Relaxed point defects in BaSrAuSi3 (Fmmm)

Each is one defect in a periodic cell, named by the atoms that it adds and removes. Nearby atoms may have rearranged, and its site needn't be the most stable one. Unless it was free, the lattice is the bulk crystal's, which may come from another functional.

One Au vacancy (Au7Ba8Si24Sr8), relaxed in r2SCAN:
47
Lattice="0 9.7481 0 -8.4498 -4.8741 -7.2816 -8.4498 4.8741 7.2816" pbc="T T T"
Ba -8.45 -2.459 -7.263
Ba -8.45 2.459 -7.263
Si -8.45 4.874 -4.892
Au -8.45 0 -4.812
Sr -10.539 2.502 -3.619
Sr -6.36 2.502 -3.619
Sr -10.539 7.246 -3.619
Sr -6.36 7.246 -3.619
Au -12.655 0 -2.438
Si -8.45 0 -2.377
Au -4.245 0 -2.438
Si -12.715 4.874 -2.352
Si -4.185 4.874 -2.352
Si -14.813 0 -1.207
Si -10.517 0 -1.194
Si -6.383 0 -1.194
Si -2.087 0 -1.207
Si -14.778 4.874 -1.198
Si -10.663 4.874 -1.181
Si -6.237 4.874 -1.181
Si -2.122 4.874 -1.198
Ba -8.45 2.498 -0.063
Ba -8.45 7.25 -0.063
Ba -12.684 2.455 0.01
Ba -4.216 2.455 0.01
Ba -12.684 7.293 0.01
Ba -4.216 7.293 0.01
Si -14.757 4.874 1.218
Si -10.645 4.874 1.219
Si -6.255 4.874 1.219
Si -2.143 4.874 1.218
Si -14.838 9.748 1.189
Si -10.515 9.748 1.201
Si -6.385 9.748 1.201
Si -2.062 9.748 1.189
Si -12.696 4.874 2.414
Au -8.45 4.874 2.446
Si -4.204 4.874 2.414
Si -8.45 9.748 2.372
Au -12.668 9.748 2.464
Au -4.232 9.748 2.464
Sr -10.561 2.44 3.643
Sr -6.338 2.44 3.643
Sr -10.561 7.308 3.643
Sr -6.338 7.308 3.643
Au -8.45 9.748 4.815
Si -8.45 4.874 4.9
